Relaxed surfaces of AsW24N47 (P1)

Miller indices refer to the conventional cell with roughly a = 11.6 Å, b = 11.6 Å, c = 12.7 Å, alpha = 90.0°, beta = 90.0°, gamma = 120.0°. A slab's termination, or an adsorbate's site, needn't be the most stable one. Unless it was free, the lattice is the bulk crystal's, which may come from another functional.

A (01-1) slab (2 As, 94 N and 48 W atoms), relaxed in r2SCAN with the first 64 atoms held:
144
Lattice="11.6581 0 0 5.5908 16.1291 0 0 0 29.6692" pbc="T T F"
W 1.513 0.049 12.204
W 7.277 0.238 12.241
W 4.133 8.126 12.234
W 10.071 8.224 12.266
N 14.42 9.324 12.512
N 11.787 1.202 12.593
N 12.401 14.633 12.629
N 9.795 6.464 12.728
N 8.572 9.214 12.681
N 6.655 14.474 12.743
W 2.709 4.878 12.836
W 11.4 13.096 12.783
N 5.956 1.338 12.867
N 3.901 3.479 12.875
W 8.751 4.953 12.851
N 3.638 6.47 12.872
N 12.566 11.681 12.928
N 9.85 3.482 13.019
W 5.64 12.954 12.977
N 3.032 0.594 13.095
N 8.873 0.654 13.071
N 5.638 8.71 13.121
N 11.522 8.881 13.191
N 6.74 11.509 13.299
W 10.281 1.759 13.503
W 12.98 9.97 13.467
W 4.326 1.822 13.557
W 7.082 9.734 13.633
N 1.654 4.719 14.341
N 7.649 5.09 14.321
N 10.294 13.19 14.265
N 16.148 13.187 14.405
N 10.592 1.697 15.322
N 13.37 9.992 15.264
N 4.481 1.885 15.392
N 7.378 9.529 15.445
As 11.661 7.044 15.987
W 7.198 5.113 16.112
W 13.019 5.054 16.115
W 9.856 13.165 16.057
W 15.736 13.243 16.201
N 5.792 6.271 16.406
N 8.435 14.299 16.395
N 14.235 14.291 16.472
N 9.408 11.446 16.57
N 6.735 3.413 16.656
W 5.626 1.958 16.836
W 14.376 10.004 16.806
N 15.423 11.525 16.798
N 6.653 0.423 16.939
W 11.497 1.917 16.911
N 12.31 3.583 16.948
N 2.911 5.621 16.925
N 3.783 8.498 16.855
W 8.312 10.017 16.956
N 11.323 13.711 17.026
N 1.103 0.58 17.064
N 8.652 5.679 17.085
N 5.52 13.949 17.111
W 4.279 6.784 17.329
W 12.735 14.836 17.404
W 7.043 14.931 17.439
W 9.932 6.874 17.649
N 9.302 8.581 17.58
As 6.167 13.603 7.093
N 4.552 7.855 7.646
N 10.608 7.956 7.638
N 7.22 14.921 7.733
N 13.568 15.418 7.771
W 9.954 3.313 8.084
N 3.547 1.412 8.236
W 4.133 3.141 8.215
W 13.036 11.409 8.156
N 9.583 1.603 8.368
N 12.709 9.723 8.54
N 6.176 10.101 8.502
N 2.753 4.227 8.573
N 8.536 4.296 8.581
W 6.713 11.769 8.739
N 11.587 12.331 8.667
W 8.338 15.877 8.811
W 5.595 8.188 8.925
W 11.597 8.165 8.997
N 14.557 11.969 9.02
N 11.413 3.759 9.062
N 6.648 6.521 9.12
N 12.581 6.511 9.134
N 9.721 14.692 9.124
W 14.423 16.081 9.077
N 5.592 3.633 9.203
N 8.488 11.955 9.195
W 12.903 4.816 9.545
W 10.014 12.935 9.543
N 15.76 14.717 9.532
W 7.034 4.843 9.6
W 15.977 12.948 9.721
N 1.864 0.041 10.384
N 7.567 0.34 10.448
N 4.503 8.13 10.456
N 10.446 8.369 10.494
N 1.636 4.72 11.342
N 7.655 4.797 11.344
N 10.303 12.832 11.315
N 4.599 12.59 11.496
N 13.104 10.003 18.147
N 4.46 2.145 18.249
N 7.144 10.52 18.329
N 10.311 1.979 18.351
N 4.625 6.66 19.165
N 13.153 14.717 19.227
N 7.518 14.758 19.18
N 7.179 5.264 19.275
N 10.607 6.446 19.272
N 15.738 13.335 19.36
W 12.967 10.042 19.975
W 4.375 2.089 20.075
W 7.055 10.158 20.12
W 10.141 1.938 20.17
W 6.188 6.582 20.164
W 14.693 14.593 20.263
N 6.831 8.332 20.363
N 14.59 10.735 20.548
N 9.782 0.178 20.607
N 4.168 0.379 20.578
N 6.017 2.755 20.634
N 12.75 8.359 20.576
N 11.589 11.196 20.565
W 7.253 4.085 20.71
W 15.774 12.098 20.748
W 8.659 14.936 20.695
N 2.985 3.184 20.751
N 8.924 3.175 20.813
W 11.681 6.774 20.804
N 8.743 10.595 20.845
N 11.825 2.399 20.897
N 5.806 11.241 20.943
N 9.652 13.306 21.169
N 12.607 5.148 21.403
W 10.073 11.617 21.465
W 1.423 3.457 21.618
N 6.41 5.484 21.672
N 14.853 13.427 21.727
N 7.66 15.212 22.038
N 10.618 7.14 22.073

A (10-1) slab (2 As, 94 N and 48 W atoms), relaxed in r2SCAN with the first 64 atoms held:
144
Lattice="11.5763 0 0 5.5184 16.3251 0 0 0 29.5241" pbc="T T F"
W 10.071 1.58 12.129
W 12.903 9.652 12.07
W 4.423 1.66 12.188
W 7.024 9.843 12.169
N 11.614 0.612 12.419
N 13.272 11.426 12.445
N 5.851 0.52 12.463
N 10.369 3.363 12.499
N 14.343 8.587 12.493
N 8.507 8.795 12.481
W 11.353 4.908 12.729
N 7.368 11.588 12.653
W 14.255 12.972 12.664
N 4.857 3.35 12.787
W 5.856 4.893 12.799
W 8.396 13.103 12.843
N 13.155 14.44 12.889
N 4.734 6.34 13.01
N 10.235 6.355 12.976
N 2.946 1.035 13.095
N 11.45 9.118 13.062
N 7.315 14.578 13.085
N 8.731 0.918 13.215
N 5.612 9.215 13.17
W 9.943 8.12 13.427
W 12.771 16.163 13.447
W 1.447 0.025 13.454
W 4.223 8.048 13.481
N 15.342 12.81 14.145
N 12.471 4.699 14.181
N 7.051 4.801 14.204
N 9.513 12.902 14.299
N 1.001 0.202 15.235
N 9.575 8.225 15.225
N 12.292 16.163 15.229
N 3.775 8.09 15.267
W 15.806 12.948 15.923
W 7.353 4.565 16.005
W 12.896 4.709 15.97
W 10.024 12.848 16.068
N 11.623 11.95 16.23
N 5.871 12.158 16.216
N 8.617 3.258 16.273
N 2.836 3.693 16.277
N 15.976 14.715 16.399
N 13.16 6.452 16.498
N 8.044 6.118 16.742
W 14.228 7.935 16.717
N 10.203 14.578 16.686
W 5.532 16.128 16.739
W 11.229 16.119 16.732
N 4.634 1.299 16.784
N 5.781 4.092 16.839
W 8.681 7.823 16.782
As 6.589 9.005 16.836
N 11.471 4.045 16.927
N 13.197 9.457 16.861
N 14.518 12.156 16.978
N 8.756 11.933 17.064
N 10.558 1.236 17.235
W 4.292 3.063 17.219
W 12.954 11.233 17.288
W 7.05 11.32 17.336
W 10.05 2.985 17.412
N 6.799 10.07 7.572
N 10.595 8.537 7.862
W 4.134 6.562 8.14
W 7.158 14.722 8.089
N 2.229 0.17 8.212
N 7.757 0.217 8.204
N 10.459 1.996 8.185
W 12.853 14.759 8.161
N 4.715 8.211 8.372
N 14.3 13.709 8.354
N 5.364 5.278 8.542
N 8.47 13.571 8.516
N 11.143 5.725 8.747
N 8.153 6.315 8.722
W 8.717 1.737 8.816
N 1.541 3.342 8.756
N 7.719 3.331 8.821
W 9.863 7.068 8.786
W 5.666 9.875 8.811
N 4.673 11.55 8.88
W 2.658 1.783 8.956
N 2.508 6.246 8.969
N 5.665 14.383 9.025
N 11.397 14.1 9.079
W 7.039 4.972 9.336
W 12.719 5.126 9.447
W 10.887 9.526 9.422
N 10.171 11.254 9.418
W 15.789 13.191 9.377
As 11.672 2.197 9.489
W 9.922 13.067 9.597
N 12.539 9.521 10.234
N 10.006 8.111 10.293
N 3.744 1.687 10.392
N 6.655 9.721 10.404
N 9.157 1.364 10.51
N 6.766 5.029 11.164
N 12.488 5.122 11.246
N 15.313 13.214 11.163
N 9.452 13.391 11.319
N 6.657 15.69 18.129
N 3.679 7.692 18.227
N 12.296 16.082 18.227
N 9.75 8.092 18.253
N 3.934 3.187 18.988
N 12.492 11.403 19.031
N 9.593 3.328 19.13
N 6.554 11.529 19.055
W 4.077 7.858 20.016
W 6.859 15.92 19.953
W 12.579 16.127 20.05
W 9.999 7.965 20.074
N 1.795 1.286 20.28
N 4.454 9.563 20.374
N 7.514 1.454 20.534
W 2.768 2.947 20.464
N 11.296 6.653 20.45
N 5.523 6.761 20.5
W 5.406 11.238 20.548
N 13.932 14.908 20.512
W 11.464 11.254 20.615
N 8.192 14.756 20.578
W 8.52 3.103 20.672
N 10.535 9.557 20.67
N 1.704 4.539 20.884
N 8.379 7.484 20.934
N 16.809 15.55 20.85
N 2.55 7.319 21.002
N 4.33 12.802 20.985
N 10.346 12.814 21.01
N 10.993 15.64 20.959
N 7.519 4.719 21.138
W 12.792 6.166 21.363
W 7.04 6.392 21.434
W 9.76 14.421 21.438
W 15.471 14.467 21.373
N 3.738 2.744 21.839
N 6.396 11.046 21.912
N 12.553 11.226 21.916
N 9.57 2.89 21.987

A (-111) slab (2 As, 94 N and 48 W atoms), relaxed in r2SCAN with the first 64 atoms held:
144
Lattice="11.5857 0 0 -5.6775 16.3798 0 0 0 29.6712" pbc="T T F"
W 7.352 0.059 12.147
W -1.49 8.297 12.175
W 4.4 8.262 12.28
N 3.167 15.367 12.337
W -4.221 16.261 12.265
N -0.038 7.209 12.508
N -2.549 15.52 12.478
N 5.695 6.984 12.574
N 7.73 1.78 12.689
N 2.05 5.028 12.685
N -1.08 10.019 12.707
W 8.728 3.311 12.932
W 2.934 3.437 12.874
W 0.048 11.471 12.92
N 5.008 9.853 12.963
W 5.831 11.486 12.99
N -0.939 13.025 13.014
N 7.634 4.781 13.097
N 8.62 7.652 13.075
N 4.5 12.768 13.1
N 6.095 15.256 13.095
N 2.841 7.835 13.164
N 0.332 15.754 13.201
As 1.106 1.961 13.42
W 1.472 6.631 13.393
W 4.408 14.572 13.441
W 7.217 6.526 13.509
W -1.209 14.787 13.502
N 3.965 3.455 14.395
N 6.981 11.577 14.431
N 9.741 3.153 14.463
N 1.02 11.298 14.479
N 1.12 6.445 15.192
N 3.939 14.851 15.2
N 6.881 6.652 15.313
N -1.663 14.874 15.286
W 4.313 3.418 16.203
W 7.398 11.567 16.225
W 10.085 3.289 16.266
W 1.49 11.477 16.251
N 5.736 2.283 16.507
N -2.759 10.438 16.53
N 3.016 10.5 16.579
N 1.815 13.258 16.637
N -0.091 2.184 16.684
N -1.082 5.037 16.681
W 0.055 6.487 16.695
N -0.928 8.048 16.682
W 2.902 14.751 16.728
N 4.718 5.127 16.767
W 5.841 6.59 16.834
N -3.753 13.28 16.753
W -2.709 14.799 16.801
N -3.786 16.294 16.889
N 1.889 16.282 16.9
N 4.86 8.148 16.979
N 2.83 2.777 17.096
N 8.602 2.742 17.207
N 5.936 10.965 17.168
N 0.113 10.817 17.298
W -1.337 9.682 17.424
W 1.46 1.604 17.488
W 7.164 1.621 17.457
W 4.487 9.875 17.502
N 6.77 0.17 7.529
N -2.157 8.577 7.541
N 0.829 0.362 7.638
N 3.936 8.626 7.623
W 1.409 5.161 8.274
W -1.556 13.26 8.296
W 4.181 13.43 8.289
W 7.065 5.126 8.4
N 1.965 6.8 8.625
N -1.023 14.92 8.566
N 2.693 3.991 8.736
N 7.466 6.817 8.694
N 5.504 12.301 8.732
N 4.674 15.07 8.715
N 4.767 1.828 8.848
N 8.478 4.104 8.841
W 5.736 0.143 8.874
N -0.27 12.138 8.86
W 11.463 0.265 9.038
W 2.946 8.459 8.989
W 8.515 8.451 8.965
N 10.533 1.957 9.148
N 1.889 10.082 9.059
N 7.525 10.113 9.097
N -0.117 4.816 9.198
N -3.105 12.963 9.201
N 2.678 12.989 9.208
N 5.603 4.667 9.391
W 4.267 3.364 9.593
W 7.094 11.758 9.622
W 10.105 3.603 9.676
W 1.391 11.683 9.657
N 6.826 0.036 10.41
N -1.851 8.283 10.397
N 1.061 0.072 10.514
N 4.084 8.373 10.497
N 3.918 3.034 11.38
N 6.788 11.746 11.431
N 9.858 3.592 11.496
N 1.201 11.593 11.48
N 4.005 14.58 18.206
N 1.096 6.33 18.253
N 7.011 6.573 18.306
N -1.559 14.591 18.285
N -1.988 9.472 19.127
N 3.966 9.919 19.25
N 1.148 1.611 19.278
N 6.833 1.624 19.303
N 4.172 2.652 19.36
W -1.147 14.461 20.047
W 4.483 14.592 19.987
W 6.899 6.238 20.081
W 1.419 6.3 20.067
W 5.318 1.555 20.342
N 5.382 5.267 20.268
N 5.982 13.509 20.334
N 0.196 13.211 20.498
N 4.768 16.279 20.512
W 4.109 3.989 20.627
N 2.182 7.882 20.576
W -0.125 1.548 20.673
N 2.457 4.873 20.667
N 8.406 5.418 20.741
W -3.094 9.584 20.678
N -0.821 16.149 20.673
W 3.288 9.395 20.838
N -0.264 6.052 20.894
N -2.736 13.979 20.914
N -1.114 3.242 20.98
N 3.061 13.856 20.991
N -3.75 11.322 21.145
W -1.539 4.899 21.418
W 1.744 12.7 21.378
W -4.185 13.036 21.364
N 2.334 10.973 21.453
N 4.809 8.875 21.627
N 5.03 2.77 21.744
As 6.498 8.162 21.749
N -2.128 9.079 21.964
N 0.77 1.385 22.102
